Relaxed structures: Pm-3m SrTiO3(110) on Pnma MoO3(100)

2 cells of SrTiO3(110) on 3 of MoO3(100), with [001] along [001]; the film is strained by +0.2% and +0.0% in the plane and +0.1% along its normal. The learned potential PET-MAD placed the film on the substrate, for up to three pairs of terminations. DFT then relaxed up to 6 Å on each side of the interface, with the rest of the substrate held and the rest of the film rigid, and the same atoms of each slab alone.

The interface (18 Mo, 96 O, 14 Sr and 14 Ti atoms), relaxed in r2SCAN+rVV10:
142
Lattice="0 3.9015 0 -11.0606 0 0 0 0 53.76" pbc="T T F"
O -10.141 0.112 6.714
O -6.455 0.112 6.714
O -2.768 0.112 6.714
Mo -10.141 0.282 8.37
Mo -6.454 0.282 8.37
Mo -2.768 0.282 8.37
O -10.143 2.015 8.587
O -6.456 2.015 8.587
O -2.769 2.015 8.587
O -8.299 3.886 8.911
O -4.612 3.886 8.911
O -0.925 3.886 8.911
O -10.143 0.001 10.748
O -6.456 0.001 10.748
O -2.77 0.001 10.748
O -8.3 1.88 11.048
O -4.614 1.88 11.048
O -0.927 1.88 11.048
Mo -8.297 3.609 11.276
Mo -4.61 3.609 11.276
Mo -0.923 3.609 11.276
O -8.296 3.767 12.941
O -4.609 3.767 12.941
O -0.922 3.767 12.941
O -10.139 1.817 13.536
O -6.452 1.817 13.536
O -2.765 1.817 13.536
Mo -10.139 1.651 15.202
Mo -6.452 1.651 15.202
Mo -2.765 1.651 15.202
O -10.139 3.819 15.424
O -6.452 3.819 15.424
O -2.765 3.819 15.424
O -8.296 1.95 15.732
O -4.609 1.95 15.732
O -0.922 1.95 15.732
O -10.139 1.951 17.553
O -6.452 1.951 17.553
O -2.765 1.951 17.553
O -8.296 0.082 17.861
O -4.609 0.082 17.861
O -0.922 0.082 17.861
Mo -8.296 2.25 18.083
Mo -4.609 2.25 18.083
Mo -0.922 2.25 18.083
O -8.296 2.085 19.749
O -4.609 2.085 19.749
O -0.922 2.085 19.749
O -10.139 0.134 20.344
O -6.452 0.134 20.344
O -2.765 0.134 20.344
Mo -10.143 0.296 22.006
Mo -6.455 0.309 22.004
Mo -2.753 0.302 22.005
O -10.145 2.029 22.239
O -6.465 2.038 22.21
O -2.742 2.033 22.223
O -4.6 0.013 22.501
O -8.312 0.005 22.556
O -0.907 0.001 22.574
O -6.455 3.896 24.268
O -2.761 3.899 24.346
O -10.146 0.001 24.48
O -4.605 1.863 24.63
O -8.298 1.874 24.683
O -0.927 1.881 24.736
Mo -4.621 3.6 24.843
Mo -8.271 3.606 24.888
Mo -0.942 3.612 24.939
O -8.008 3.778 26.533
O -4.733 3.773 26.491
O -1.098 3.783 26.605
O -9.203 1.841 28.197
O -3.599 1.841 28.221
Sr -7.962 3.791 29.236
O -5.381 3.79 29.229
Sr -2.389 3.791 29.206
Ti -10.536 1.839 29.326
Ti -4.982 1.839 29.301
O -10.891 3.79 29.276
O -6.829 1.84 30.468
O -1.304 1.84 30.463
O -9.553 1.839 30.842
O -4.038 1.839 30.838
Ti -7.902 1.839 32.001
Ti -2.381 1.839 32
O -7.981 3.79 32.027
O -2.456 3.79 32.017
Sr -10.702 3.789 32.074
Sr -5.18 3.789 32.062
O -6.525 1.839 33.329
O -0.999 1.839 33.325
O -9.299 1.839 33.465
O -3.767 1.839 33.462
Ti -10.7 1.838 34.775
Ti -5.17 1.838 34.775
O -10.7 3.789 34.775
Sr -7.935 3.789 34.775
O -5.17 3.789 34.775
Sr -2.405 3.789 34.775
O -9.317 1.838 36.156
O -6.552 1.838 36.156
O -3.787 1.838 36.156
O -1.022 1.838 36.156
Ti -7.935 1.838 37.536
Ti -2.405 1.838 37.536
Sr -10.7 3.789 37.536
O -7.935 3.789 37.536
Sr -5.17 3.789 37.536
O -2.405 3.789 37.536
O -9.317 1.838 38.916
O -6.552 1.838 38.916
O -3.787 1.838 38.916
O -1.022 1.838 38.916
Ti -10.7 1.838 40.296
Ti -5.17 1.838 40.296
O -10.7 3.789 40.296
Sr -7.935 3.789 40.296
O -5.17 3.789 40.296
Sr -2.405 3.789 40.296
O -9.317 1.838 41.677
O -6.552 1.838 41.677
O -3.787 1.838 41.677
O -1.022 1.838 41.677
Sr -10.669 3.788 43.023
Sr -5.138 3.788 43.023
Ti -7.871 1.837 43.068
Ti -2.341 1.837 43.068
O -7.95 3.79 43.058
O -2.42 3.79 43.058
O -9.491 1.838 44.294
O -3.96 1.838 44.294
O -6.73 1.84 44.553
O -1.2 1.84 44.553
Ti -10.423 1.84 45.843
Ti -4.893 1.84 45.843
Sr -7.854 3.791 45.792
Sr -2.324 3.791 45.792
O -10.858 3.79 45.965
O -5.328 3.79 45.965
O -9.02 1.838 46.874
O -3.49 1.838 46.874

The strained slab of Pm-3m SrTiO3(110) alone (42 O, 14 Sr and 14 Ti atoms), relaxed in r2SCAN+rVV10:
70
Lattice="0 3.9015 0 -11.0606 0 0 0 0 32" pbc="T T F"
O -9.093 1.814 6.681
O -3.562 1.814 6.681
O -10.909 3.765 7.603
O -5.378 3.765 7.603
Ti -10.493 1.814 7.716
Ti -4.963 1.814 7.716
Sr -7.921 3.765 7.725
Sr -2.39 3.765 7.725
O -6.802 1.814 8.947
O -1.272 1.814 8.947
O -9.561 1.814 9.27
O -4.03 1.814 9.27
Ti -7.914 1.815 10.457
Ti -2.383 1.815 10.457
Sr -10.715 3.765 10.513
O -8 3.765 10.465
Sr -5.185 3.765 10.513
O -2.469 3.765 10.465
O -6.549 1.814 11.791
O -1.019 1.814 11.791
O -9.318 1.814 11.908
O -3.788 1.814 11.908
Ti -10.713 1.814 13.229
Ti -5.182 1.814 13.229
O -10.713 3.765 13.229
Sr -7.947 3.765 13.229
O -5.182 3.765 13.229
Sr -2.417 3.765 13.229
O -9.33 1.814 14.609
O -6.565 1.814 14.609
O -3.8 1.814 14.609
O -1.035 1.814 14.609
Ti -7.947 1.814 15.99
Ti -2.417 1.814 15.99
Sr -10.713 3.765 15.99
O -7.947 3.765 15.99
Sr -5.182 3.765 15.99
O -2.417 3.765 15.99
O -9.33 1.814 17.37
O -6.565 1.814 17.37
O -3.8 1.814 17.37
O -1.035 1.814 17.37
Ti -10.713 1.814 18.75
Ti -5.182 1.814 18.75
O -10.713 3.765 18.75
Sr -7.947 3.765 18.75
O -5.182 3.765 18.75
Sr -2.417 3.765 18.75
O -9.33 1.814 20.131
O -6.565 1.814 20.131
O -3.8 1.814 20.131
O -1.035 1.814 20.131
Ti -7.884 1.813 21.521
Ti -2.353 1.813 21.521
Sr -10.681 3.764 21.476
O -7.963 3.766 21.512
Sr -5.151 3.764 21.476
O -2.433 3.766 21.512
O -9.503 1.813 22.748
O -3.973 1.813 22.748
O -6.743 1.815 23.007
O -1.212 1.815 23.007
Sr -7.867 3.767 24.246
Sr -2.337 3.767 24.246
Ti -10.436 1.816 24.297
Ti -4.905 1.816 24.297
O -10.871 3.766 24.419
O -5.34 3.766 24.419
O -9.033 1.814 25.328
O -3.502 1.814 25.328
